Relaxed structures: amorphous SiO2/HfO2 with an oxide layer of 75% Ta and 25% Te

Each slab has the added oxide between SiO2 below and HfO2 above. Learned potentials melted, quenched and relaxed it. DFT then relaxed only its middle, for up to 12 steps.

A slab (Hf24O115Si24Ta6Te2), relaxed in r2SCAN:
171
Lattice="10.5 0 0 0 10.5 0 0 0 30" pbc="T T F"
O 2.17 0.05 5.312
O 4.675 0.869 5.337
O 9.89 1.242 5.271
O 7.197 1.579 5.514
O 4.207 8.718 5.673
O 5.341 3.475 5.792
Si 3.661 10.243 5.942
Si 0.76 0.581 5.964
Si 5.706 1.906 6.057
O 4.379 6.017 6.051
O 2.787 3.875 6.153
Si 8.631 1.666 6.264
Si 4.265 4.461 6.506
Si 4.683 7.5 6.664
O 0.191 9.733 6.671
O 0.354 4.46 6.822
O 1.183 1.843 6.889
O 8.65 3.185 6.853
O 6.298 7.531 6.925
Si 1.56 3.396 7.101
O 8.454 5.859 7.228
O 8.646 0.603 7.507
Si 9.352 4.511 7.457
O 3.704 10.429 7.567
O 5.608 1.663 7.674
Si 7.62 7.162 7.812
O 8.622 8.437 7.809
Si 9.533 9.768 7.814
O 3.813 7.754 8.02
O 4.452 4.374 8.13
Si 4.726 0.668 8.597
O 2.054 3.38 8.646
O 9.582 4.357 9.053
Si 3.578 3.421 9.203
O 10.366 9.719 9.237
O 7.152 6.909 9.356
O 4.03 1.873 9.492
Si 3.408 7.309 9.509
O 2.195 6.224 9.581
O 5.596 10.25 9.562
O 8.086 9.425 10.123
O 4.696 6.616 10.167
O 3.096 8.621 10.417
Si 9.739 4.053 10.614
O 3.402 4.125 10.655
Si 6.165 7.019 10.652
Si 9.62 9.48 10.662
Si 6.695 9.927 10.718
O 9.099 2.571 10.757
Si 2.153 5.184 10.864
O 0.8 4.305 11.004
O 6.077 8.537 11.341
O 7.121 0.78 11.54
O 9.943 8.157 11.545
O 9.731 0.265 11.629
O 8.933 5.021 11.607
O 2.558 0.589 11.693
Si 8.637 1.437 11.815
O 6.51 5.926 11.77
O 2.424 6.107 12.145
Ta 3.205 9.302 12.184
Si 7.811 5.537 12.642
Te 3.694 1.706 12.781
O 1.699 8.783 13.019
O 4.556 0.015 13.051
Si 9.684 7.832 13.149
O 8.688 2.111 13.262
O 8.337 6.934 13.266
O 3.946 7.901 13.496
O 7.401 4.375 13.7
O 0.308 6.87 13.857
Ta 2.193 6.877 13.91
O 9.542 9.237 13.919
O 2.556 1.738 14.198
Si 7.784 2.913 14.36
O 2.458 5.111 14.552
O 6.511 1.949 14.681
O 6.096 9.198 14.877
O 5.763 6.396 15.284
Ta 4.804 8 15.409
Si 9.99 9.863 15.363
O 0.979 10.455 15.507
O 8.655 3.192 15.686
Te 1.373 3.988 15.722
O 8.823 0.431 15.788
O 2.722 7.526 15.751
Hf 6.296 0.406 15.93
O 4.343 0.478 16.122
O 8.345 6.159 16.111
Hf 2.446 1.072 16.331
O 2.844 3.082 16.426
Si 6.79 5.74 16.39
O 9.912 8.586 16.356
O 6.199 4.39 16.998
O 1.2 5.332 16.963
O 0.546 2.167 17.15
Hf 9 1.92 17.17
O 4.818 8.328 17.201
O 7.418 9.078 17.266
Ta 8.665 7.615 17.397
O 6.995 1.442 17.612
O 6.684 6.641 17.773
Hf 1.999 6.964 17.853
O 2.198 0.682 18.349
O 10.412 7.115 18.271
O 3.574 5.941 18.465
O 9.733 0.537 18.751
Hf 5.478 5.101 18.832
Hf 6.129 8.537 18.846
O 9.421 3.158 18.857
O 4.85 10.355 18.878
O 4.767 3.131 19.058
O 2.667 8.529 19.133
Ta 0.808 1.86 19.223
O 8.284 7.683 19.324
Hf 5.975 1.432 19.41
O 1.68 3.509 19.425
O 5.482 6.927 19.843
O 7.123 4.439 19.928
O 7.039 10.024 19.935
O 1.53 6.526 20.076
Hf 3.272 10.24 20.107
Hf 10.067 6.983 20.255
Hf 8.844 0.002 20.491
Hf 3.332 3.177 20.516
Ta 8.591 3.523 20.516
Hf 3.504 6.97 20.482
O 7.549 1.846 20.596
O 2.055 1.351 20.659
O 10.018 1.793 20.948
O 4.231 5.011 20.907
O 4.577 1.522 20.966
O 9.713 5.085 20.97
O 4.335 8.763 21.049
O 10.033 8.86 20.986
O 3.368 3.413 22.633
O 8.619 3.406 22.629
O 3.361 6.922 22.637
O 8.612 6.917 22.63
O 3.359 10.42 22.634
O 8.609 10.417 22.628
O 0.646 3.414 22.822
O 5.895 3.415 22.821
O 0.639 6.916 22.829
O 5.887 6.917 22.831
O 0.637 10.417 22.828
O 5.886 10.416 22.83
Hf 4.774 1.667 23.117
Hf 10.024 1.666 23.114
Hf 4.779 5.164 23.118
Hf 10.03 5.162 23.113
Hf 4.772 8.668 23.122
Hf 10.024 8.667 23.114
Hf 2.111 3.414 24.216
Hf 7.363 3.411 24.213
Hf 2.11 6.917 24.219
Hf 7.362 6.914 24.215
Hf 2.107 10.418 24.218
Hf 7.36 10.415 24.215
O 0.96 1.67 24.643
O 3.402 1.667 24.591
O 6.212 1.668 24.642
O 8.653 1.661 24.587
O 0.966 5.164 24.642
O 3.406 5.165 24.587
O 6.218 5.163 24.642
O 8.657 5.161 24.581
O 0.96 8.667 24.642
O 3.401 8.672 24.595
O 6.213 8.666 24.645
O 8.653 8.666 24.585

A slab (Hf24O115Si24Ta6Te2), relaxed in r2SCAN:
171
Lattice="10.5 0 0 0 10.5 0 0 0 30" pbc="T T F"
O 2.688 8.373 5.287
O 5.634 8.903 5.327
O 8.114 7.74 5.384
O 8.917 5.226 5.619
O 0.233 7.231 5.608
O 9.83 2.774 5.831
O 7.098 3.295 6.035
O 2.514 5.866 5.957
Si 9.237 6.753 6.047
Si 4.132 8.754 5.989
O 1.936 1.716 6.107
Si 1.753 7.309 6.134
Si 7.04 8.724 6.131
O 4.581 2.198 6.297
Si 8.638 3.799 6.332
O 4.945 4.82 6.277
O 7.721 10.191 6.35
O 3.812 10.216 6.597
O 10.269 0.332 6.703
Si 0.407 1.832 6.659
Si 5.612 3.394 6.701
Si 3.354 1.25 6.808
Si 3.883 5.871 6.852
O 4.424 7.41 6.877
Si 8.854 0.055 7.463
O 9.16 6.843 7.67
O 6.888 8.104 7.652
O 1.863 7.658 7.754
O 8.757 3.938 7.959
O 0.353 2.418 8.197
O 8.46 1.379 8.313
O 5.71 3.415 8.305
O 3.043 1.366 8.377
O 3.432 5.638 8.407
Si 8.254 7.881 8.524
O 9.001 9.326 8.507
Si 9.342 2.672 8.79
Si 2.546 6.866 9.032
O 3.661 8.022 9.529
Si 5.252 3.496 9.902
Si 3.125 1.1 9.978
O 7.902 7.479 10.011
O 1.695 6.169 10.191
O 6.324 9.667 10.235
O 9.501 2.995 10.32
O 4.014 2.472 10.362
Si 4.792 8.887 10.396
O 3.934 10.296 10.55
O 1.576 0.84 10.581
O 6.669 3.047 10.553
O 4.958 4.981 10.603
O 9.255 0.054 10.796
O 9.819 6.352 11.083
Si 7.629 10.169 11.191
Si 0.233 0.364 11.484
Si 0.798 5.935 11.53
O 5.146 7.65 11.451
Si 5.404 6.052 11.762
Si 9.893 3.186 11.858
Ta 8.33 7.18 11.9
O 7.2 0.988 12.005
Si 7.062 2.587 12.043
O 0.546 4.343 11.997
O 7.011 5.87 12.044
O 7.776 8.964 12.242
O 0.035 1.764 12.382
O 0.563 9.619 12.465
O 8.439 3.321 12.578
O 1.389 6.889 12.67
O 5.794 2.959 12.955
O 4.806 5.711 13.23
O 9.374 7.375 13.491
Te 2.196 2.348 13.744
Ta 0.585 8.253 13.898
O 2.022 0.691 14.521
Si 5.364 2.784 14.503
O 3.743 2.828 14.7
O 1.076 3.358 14.841
Si 5.399 5.665 14.765
O 2.321 8.512 14.767
O 6.811 6.488 14.935
O 5.929 1.378 14.991
O 5.788 4.155 15.232
O 0.686 6.699 15.233
O 10.308 9.468 15.323
O 4.105 6.237 15.581
Ta 2.338 6.758 16.069
O 7.696 9.722 16.347
Hf 2.393 10.177 16.262
O 4.309 10.235 16.326
O 9.204 4.743 16.353
Te 8.145 6.363 16.435
O 9.885 1.674 16.489
Ta 6.164 0.319 16.609
Hf 0.259 3.523 16.653
Ta 9.527 10.403 16.853
O 1.804 5.165 17.066
O 2.011 1.559 17.197
O 7.119 1.78 17.188
O 2.454 8.253 17.192
O 6.724 5.627 17.384
O 0.575 9.833 17.836
O 5.762 0.168 18.557
O 8.705 0.119 18.704
O 0.725 3.381 18.685
O 8.634 6.489 18.785
O 3.213 3.328 18.987
O 6.011 3.311 19.047
O 8.558 3.306 18.984
O 0.792 6.83 18.998
O 3.322 6.773 19.029
O 2.959 10.407 18.994
Ta 2.096 1.731 19.086
Hf 7.166 1.633 19.221
Hf 7.305 4.928 19.213
Hf 1.978 5.15 19.249
Hf 1.974 8.486 19.201
O 0.527 1.413 20.193
O 5.647 8.592 20.32
Hf 9.888 3.288 20.45
Hf 9.763 6.855 20.387
Hf 4.635 10.3 20.354
Hf 4.617 3.347 20.487
O 5.761 5.323 20.451
Hf 4.613 6.963 20.543
O 0.472 8.771 20.485
Hf 9.603 10.209 20.482
O 0.493 5.001 20.643
O 5.735 1.492 20.745
O 3.205 1.644 20.836
O 8.505 1.556 20.926
O 3.23 5.015 20.936
O 8.493 5.047 20.939
O 3.162 8.598 20.914
O 8.524 8.55 20.932
O 4.372 3.329 22.575
O 9.623 3.321 22.577
O 4.378 6.821 22.575
O 9.627 6.824 22.574
O 4.377 10.319 22.577
O 9.626 10.321 22.576
O 1.847 3.322 22.772
O 7.097 3.322 22.771
O 1.853 6.824 22.766
O 7.102 6.824 22.774
O 1.85 10.323 22.772
O 7.1 10.321 22.768
Hf 2.963 1.573 23.061
Hf 8.214 1.573 23.061
Hf 2.966 5.073 23.058
Hf 8.214 5.073 23.06
Hf 2.969 8.573 23.06
Hf 8.219 8.573 23.061
Hf 0.377 3.321 24.16
Hf 5.626 3.323 24.158
Hf 0.384 6.822 24.156
Hf 5.631 6.822 24.16
Hf 0.381 10.32 24.16
Hf 5.634 10.321 24.159
O 4.337 1.578 24.529
O 9.586 1.573 24.533
O 4.334 5.075 24.535
O 9.587 5.075 24.531
O 4.342 8.572 24.534
O 9.593 8.574 24.534
O 1.527 1.571 24.587
O 6.777 1.571 24.584
O 1.528 5.073 24.582
O 6.776 5.071 24.585
O 1.534 8.571 24.583
O 6.783 8.574 24.586

A slab (Hf24O115Si24Ta6Te2), relaxed in r2SCAN:
171
Lattice="10.5 0 0 0 10.5 0 0 0 30" pbc="T T F"
O 8.064 9.692 5.264
O 6.904 7.275 5.505
O 8.141 2.042 5.705
O 1.685 6.778 5.775
O 9.667 7.594 5.78
O 1.143 9.414 5.769
O 4.306 6.373 5.902
Si 8.178 8.204 5.969
O 1.596 1.596 6.083
O 2.412 4.269 6.143
Si 8.206 0.493 6.259
Si 0.683 7.931 6.303
Si 2.838 5.842 6.429
O 10.346 3.455 6.458
Si 5.647 7.048 6.558
Si 0.858 0.258 6.651
Si 1.409 3.101 6.716
O 9.749 0.4 6.773
Si 8.802 3.103 6.782
O 8.108 4.556 6.957
O 5.395 8.51 7.287
O 6.993 0.261 7.354
O 7.948 8.412 7.59
O 6.148 6.028 7.706
O 0.767 7.976 7.933
O 2.857 6.079 8.023
Si 6.639 9.309 8.022
O 8.52 2.298 8.178
O 1.36 10.481 8.174
O 1.627 2.932 8.303
Si 7.375 5.182 8.274
Si 0.899 9.18 9.024
O 6.852 3.969 9.208
O 8.347 5.95 9.329
Si 2.769 2.676 9.507
Si 7.802 2.753 9.603
O 3.562 4.068 9.599
Si 3.01 5.616 9.605
O 6.48 9.275 9.57
O 4.058 1.625 9.745
O 9.937 9.501 9.711
O 6.81 1.634 10.193
O 4.263 6.486 10.235
O 1.933 8.935 10.26
O 1.694 5.61 10.522
O 1.713 2.27 10.661
Si 5.288 1.443 10.831
O 8.635 3.676 10.753
Si 8.096 5.284 10.803
O 6.555 5.425 11.245
Si 6.493 9.32 11.165
Si 9.591 9.846 11.262
Si 5.323 6.452 11.45
O 5.387 10.453 11.488
O 10.072 0.899 11.576
O 8.033 9.626 11.637
O 5.979 7.913 11.734
Si 1.073 1.489 11.92
O 8.942 6.212 11.863
Si 1.71 9.139 11.873
O 5.109 2.396 12.125
Te 0.58 4.502 12.191
O 0.107 8.92 12.15
O 1.995 0.205 12.296
O 2.632 8.148 12.741
O 4.595 5.929 12.802
O 0.98 2.723 13.002
O 1.733 5.469 13.256
Si 8.844 6.132 13.517
Si 5.554 2.201 13.693
O 9.722 4.765 13.731
O 6.823 1.214 13.895
O 7.289 6.053 13.954
Ta 3.014 6.735 13.977
O 6.038 3.666 14.192
O 9.504 7.351 14.374
O 4.301 1.806 14.613
Ta 5.626 5.415 14.667
O 3.631 4.913 14.851
O 4.718 7.265 14.863
Te 8.396 0.779 15.041
O 8.776 2.616 15.306
O 2.02 7.265 15.428
O 5.219 9.825 15.728
Si 9.066 7.387 15.973
O 7.68 8.183 16.096
O 10.142 0.319 16.166
O 2.094 1.8 16.156
Hf 2.679 3.797 16.201
O 0.73 4.221 16.169
Hf 4.086 0.808 16.328
O 8.748 5.806 16.285
Ta 9.435 4.065 16.391
O 5.706 5.433 16.517
Hf 5.721 8.188 16.536
O 7.517 0.749 16.682
O 2.576 9.929 16.67
O 10.221 7.884 17.003
Ta 1.022 0.686 17.293
O 4.046 2.841 17.301
Hf 2.058 8.037 17.261
O 3.982 7.682 17.615
O 2.802 5.114 17.708
O 5.209 0.814 18.075
O 9.216 3.756 18.133
O 0.371 1.987 18.399
O 6.131 9.008 18.383
Hf 7.241 0.219 18.546
Hf 4.886 4.969 18.476
O 1.013 9.586 18.545
O 1.235 6.981 18.843
O 8.79 9.527 18.849
O 5.942 3.314 18.86
O 6.226 6.366 18.913
O 2.67 1.022 19.218
Ta 10.02 8.148 19.154
Ta 4.238 2.029 19.283
Hf 4.769 8.031 19.625
O 3.462 3.725 19.72
Hf 2.108 5.332 19.68
O 8.93 6.809 19.69
O 8.126 1.631 19.768
O 3.837 6.246 19.906
Hf 9.951 2.846 20.015
O 3.35 9.152 20.298
Hf 1.673 10.15 20.544
Hf 6.888 3.02 20.626
O 8.427 4.256 20.614
O 0.642 4.361 20.603
Hf 7.262 6.195 20.644
O 5.34 1.507 20.768
O 0.321 8.592 20.837
O 0.387 1.236 20.977
O 5.862 4.746 21.044
O 6.103 7.93 21.041
O 1.758 2.938 22.671
O 7.014 2.934 22.68
O 1.763 6.433 22.671
O 7.013 6.427 22.676
O 1.758 9.931 22.671
O 7.008 9.937 22.678
O 4.484 2.933 22.865
O 9.734 2.938 22.876
O 4.486 6.434 22.873
O 9.735 6.437 22.868
O 4.482 9.936 22.873
O 9.728 9.934 22.863
Hf 0.344 1.184 23.151
Hf 5.599 1.186 23.163
Hf 0.349 4.688 23.157
Hf 5.601 4.683 23.159
Hf 0.348 8.187 23.153
Hf 5.596 8.185 23.159
Hf 3.01 2.933 24.255
Hf 8.262 2.935 24.266
Hf 3.01 6.433 24.259
Hf 8.264 6.434 24.261
Hf 3.007 9.933 24.258
Hf 8.262 9.933 24.26
O 1.711 1.184 24.624
O 6.964 1.188 24.639
O 1.713 4.689 24.634
O 6.965 4.684 24.637
O 1.715 8.186 24.628
O 6.967 8.183 24.63
O 4.153 1.188 24.683
O 9.406 1.179 24.679
O 4.155 4.679 24.678
O 9.408 4.689 24.684
O 4.156 8.183 24.684
O 9.409 8.186 24.681

A slab (Hf24O115Si24Ta6Te2), relaxed in r2SCAN:
171
Lattice="10.5 0 0 0 10.5 0 0 0 30" pbc="T T F"
O 3.106 8.949 5.275
O 0.48 10.253 5.304
O 5.95 8.423 5.426
O 4.925 0.256 5.755
O 8.492 9.428 5.863
O 8.967 1.576 6.004
Si 4.584 9.181 5.953
Si 1.683 9.349 5.998
O 7.892 6.78 6.101
Si 9.61 0.079 6.182
Si 7.364 8.308 6.27
O 0.907 7.991 6.391
O 6.48 2.259 6.519
O 8.209 4.13 6.694
O 10.202 5.732 6.814
Si 8.014 2.541 6.926
Si 5.309 1.259 6.96
Si 8.597 5.654 7.045
O 3.987 2.076 7.328
O 2.145 10.183 7.31
Si 0.682 6.831 7.47
O 4.511 8.769 7.547
O 10.131 0.107 7.74
O 2.105 6.207 7.841
O 7.072 8.589 7.854
O 5.833 0.377 8.222
Si 1.116 0.447 8.303
O 1.533 2.036 8.288
O 8.243 2.182 8.498
Si 3.064 2.583 8.526
Si 5.747 9.278 8.492
O 3.358 4.165 8.594
O 8.265 6.064 8.595
O 0.012 7.313 8.874
Si 2.675 5.5 9.161
Si 9.251 6.753 9.709
O 3.926 6.376 9.805
O 1.111 10.367 9.812
O 3.514 1.951 9.943
Si 7.652 2.293 9.965
O 5.377 8.67 9.964
O 6.066 2.552 10.183
O 1.544 5.17 10.232
O 8.499 8.033 10.397
O 8.006 0.86 10.605
O 8.486 3.455 10.733
Si 4.74 7.386 10.783
O 9.812 5.805 10.899
Si 4.717 2.181 10.983
Si 0.802 10.194 11.379
Si 0.668 5.118 11.653
O 5.949 6.743 11.682
O 4.756 0.781 11.812
O 0.031 8.81 11.8
O 10.321 0.89 11.921
O 3.603 7.83 11.88
Si 8.917 8.491 11.902
Si 8.699 0.822 12.058
O 4.408 3.376 12.056
O 2.233 10.177 12.113
O 1.757 3.797 12.18
Si 8.51 3.736 12.335
O 1.297 6.317 12.627
O 8.284 9.849 12.58
O 7.368 4.809 12.703
Si 3.576 0.254 12.795
O 9.997 4.287 12.787
O 8.34 7.318 12.831
O 8.145 2.154 12.864
Si 6.994 6.389 12.897
Ta 2.675 7.264 13.43
Te 3.075 3.456 13.457
O 3.026 1.529 13.657
O 4.175 9.583 13.724
O 3.737 5.861 13.922
O 6.443 6.723 14.385
O 5.506 3.892 14.793
O 1.805 8.316 14.793
O 8.511 3.395 14.947
O 5.967 0.838 15.003
O 0.852 2.897 14.987
O 8.973 6.035 14.979
Ta 10.081 4.553 15.098
Ta 6.759 2.582 15.193
O 1.054 5.974 15.362
Ta 5.026 9.538 15.474
O 4.443 7.685 15.663
Hf 4.925 5.711 15.767
Si 1.03 7.471 16.008
Hf 7.866 7.23 16.068
O 10.009 8.127 16.233
O 6.731 9.044 16.246
O 10.494 0.406 16.315
Te 1.392 1.622 16.293
O 3.668 10.142 16.529
O 3.41 4.556 16.608
O 6.783 5.718 16.742
O 10.157 4.386 16.883
O 6.775 2.751 16.958
O 1.616 7.77 17.545
Hf 10.174 9.421 17.876
O 0.984 2.513 17.967
O 8.241 8.07 18.033
O 8.584 0.129 18.339
O 4.869 5.822 18.26
O 5.153 0.443 18.432
O 5.083 8.429 18.359
O 1.502 10.395 18.431
O 8.681 3.071 18.478
O 5.044 3.367 18.532
Hf 6.937 4.236 18.511
Ta 3.445 4.478 18.528
O 8.687 5.494 18.537
Hf 3.447 9.661 18.543
O 1.529 5.179 18.575
Hf 6.792 9.551 18.611
Ta 10.235 4.244 18.803
O 10.336 8.11 19.557
O 3.04 2.866 19.675
Hf 1.502 6.925 19.708
Hf 1.455 1.485 19.828
Hf 8.526 7.003 19.835
Hf 8.564 1.582 19.859
Hf 5.047 1.821 19.858
Hf 5.051 7.038 19.862
O 3.125 8.116 19.878
O 6.846 2.836 20.056
O 6.844 8.18 20.139
O 10.436 2.93 20.195
O 6.722 5.628 20.198
O 6.852 0.342 20.293
O 3.315 0.383 20.258
O 10.26 0.385 20.335
O 3.358 5.605 20.262
O 10.305 5.643 20.326
O 1.542 1.517 21.946
O 5.043 1.517 21.95
O 8.544 1.518 21.95
O 1.545 6.769 21.955
O 5.044 6.765 21.953
O 8.547 6.769 21.952
O 1.547 4.242 22.145
O 5.046 4.238 22.146
O 8.547 4.242 22.15
O 1.547 9.49 22.148
O 5.047 9.488 22.144
O 8.545 9.49 22.146
Hf 3.297 0.103 22.43
Hf 6.797 0.105 22.433
Hf 10.295 0.105 22.431
Hf 3.297 5.356 22.435
Hf 6.796 5.354 22.434
Hf 10.296 5.357 22.437
Hf 1.546 2.767 23.532
Hf 5.045 2.766 23.536
Hf 8.546 2.767 23.536
Hf 1.545 8.019 23.54
Hf 5.046 8.018 23.536
Hf 8.545 8.018 23.537
O 3.295 1.471 23.901
O 6.797 1.471 23.907
O 10.296 1.472 23.903
O 3.297 6.722 23.908
O 6.796 6.722 23.906
O 10.295 6.723 23.911
O 3.296 3.913 23.96
O 6.795 3.912 23.962
O 10.299 3.912 23.96
O 3.297 9.164 23.96
O 6.794 9.163 23.961
O 10.295 9.166 23.959

A slab (Hf24O115Si24Ta6Te2), relaxed in r2SCAN:
171
Lattice="10.5 0 0 0 10.5 0 0 0 30" pbc="T T F"
O 5.563 3.87 5.228
O 8.309 4.967 5.242
O 2.836 3.386 5.462
O 0.028 6.51 5.501
O 0.514 9.245 5.617
O 0.252 3.848 5.725
O 1.137 1.319 5.919
Si 7.028 4.199 5.929
Si 9.777 5.136 5.963
O 6.629 0.207 6.122
O 9.182 0.542 6.141
O 7.637 2.713 6.138
Si 4.324 3.213 6.104
O 4.456 1.588 6.232
Si 1.472 2.885 6.198
Si 0.607 7.782 6.331
O 4.326 9.26 6.281
Si 0.201 0.11 6.452
Si 7.81 1.194 6.637
O 2.194 7.564 6.649
Si 5.103 0.162 6.674
O 6.644 5.121 7.224
Si 3.623 8.075 7.22
O 4.559 6.758 7.434
O 4.365 4.037 7.526
O 9.522 5.233 7.551
O 10.154 7.907 7.654
O 1.792 2.909 7.79
Si 5.218 5.362 7.992
O 0.399 10.289 8.074
O 7.838 1.337 8.239
O 5.194 0.178 8.281
O 3.38 8.829 8.646
Si 10.381 8.952 8.887
Si 8.742 5.38 8.952
O 7.75 6.67 8.971
O 8.123 3.89 9.203
Si 1.2 2.828 9.306
O 6.113 8.584 9.264
Si 4.754 9.497 9.316
O 10.16 2.211 9.396
Si 8.511 2.319 9.372
O 8.838 9.11 9.452
O 5.404 5.41 9.583
Si 7.568 8.085 9.697
O 1.195 4.338 9.843
O 0.844 8.541 10.058
O 9.674 5.805 10.198
O 2.3 2.073 10.265
O 4.999 2.182 10.529
O 7.737 1.831 10.735
O 4.417 9.747 10.874
Si 0.395 5.105 11.019
Si 3.544 2.549 11.198
Si 6.366 2.368 11.438
O 4.23 7.158 11.374
O 7.583 7.995 11.355
O 3.574 4.195 11.454
Ta 5.003 5.41 11.463
O 1.322 6.364 11.515
Si 1.078 7.947 11.541
O 6.432 3.961 11.766
Si 3.925 8.644 12.013
O 2.302 8.752 12.15
O 10.421 4.205 12.238
O 10.21 8.188 12.431
Te 8.625 9.235 12.357
O 3.518 1.932 12.696
O 6.091 1.52 12.817
O 5.73 5.922 13.126
O 4.548 8.898 13.438
Si 4.796 2.007 13.735
O 8.459 5.546 13.781
O 7.911 8.716 13.939
Te 10.306 5.292 14.13
O 5.123 3.499 14.245
Ta 6.73 4.69 14.286
O 7.729 3.119 14.706
O 4.401 1.027 14.979
O 10.151 3.885 15.345
O 2.303 8.535 15.269
Hf 4.274 9.061 15.438
O 9.882 9.444 15.437
O 10.386 6.769 15.535
O 6.184 9.621 15.495
Ta 7.981 9.57 15.816
O 6.616 5.544 15.901
O 8.151 0.873 16.225
O 2.154 1.464 16.183
Ta 0.726 8.324 16.168
Ta 8.825 2.687 16.253
Si 3.746 1.284 16.491
O 4.686 7.529 16.609
O 3.963 10.289 17.154
O 10.34 2.138 17.293
O 4.296 2.563 17.256
O 7.761 8.364 17.266
Hf 6.297 6.863 17.398
Si 1.174 1.268 17.47
O 7.858 3.462 17.537
O 0.77 10.197 17.562
O 1.066 7.732 17.89
O 2.081 1.832 18.756
O 6.123 5.506 18.921
Hf 3.735 3.27 19.052
O 2.695 4.898 19.119
O 5.893 7.996 19.116
O 5.918 0.015 19.327
O 9.109 5.165 19.322
Hf 0.436 9.005 19.339
O 9.216 7.939 19.44
O 9.22 10.485 19.352
Hf 7.508 4.026 19.498
Hf 4.227 9.267 19.471
O 5.695 2.963 19.601
O 2.328 9.848 19.621
Hf 7.577 9.046 19.74
O 3.866 7.504 20.442
O 7.891 2.285 20.605
O 0.866 7.436 20.577
Hf 2.322 5.998 20.744
Hf 2.091 0.999 20.777
Hf 5.778 1.327 20.809
O 0.364 2.131 20.762
O 3.736 2.142 20.76
Hf 5.717 6.424 20.803
Hf 9.486 6.368 20.78
Ta 9.347 1.086 20.899
O 7.425 7.58 21.102
O 4.244 10.242 21.241
O 7.349 4.999 21.289
O 0.565 5.07 21.344
O 4.162 5.072 21.318
O 0.4 10.162 21.282
O 7.57 10.35 21.33
O 2.284 0.933 22.923
O 5.789 0.931 22.922
O 9.287 0.934 22.924
O 2.293 6.183 22.936
O 5.792 6.182 22.936
O 9.295 6.188 22.943
O 2.288 3.656 23.128
O 5.791 3.656 23.125
O 9.29 3.66 23.131
O 2.293 8.903 23.12
O 5.791 8.901 23.121
O 9.292 8.906 23.129
Hf 0.541 4.774 23.424
Hf 4.04 4.771 23.417
Hf 7.54 4.774 23.422
Hf 0.542 10.022 23.405
Hf 4.042 10.02 23.403
Hf 7.54 10.019 23.407
Hf 2.287 2.181 24.511
Hf 5.789 2.181 24.51
Hf 9.288 2.181 24.512
Hf 2.294 7.437 24.518
Hf 5.791 7.435 24.519
Hf 9.294 7.438 24.525
O 0.536 0.887 24.88
O 4.039 0.888 24.875
O 7.537 0.887 24.879
O 0.538 3.328 24.946
O 4.038 3.329 24.94
O 7.537 3.329 24.944
O 0.549 6.141 24.9
O 4.044 6.14 24.891
O 7.542 6.14 24.897
O 0.545 8.584 24.939
O 4.042 8.585 24.939
O 7.54 8.583 24.94
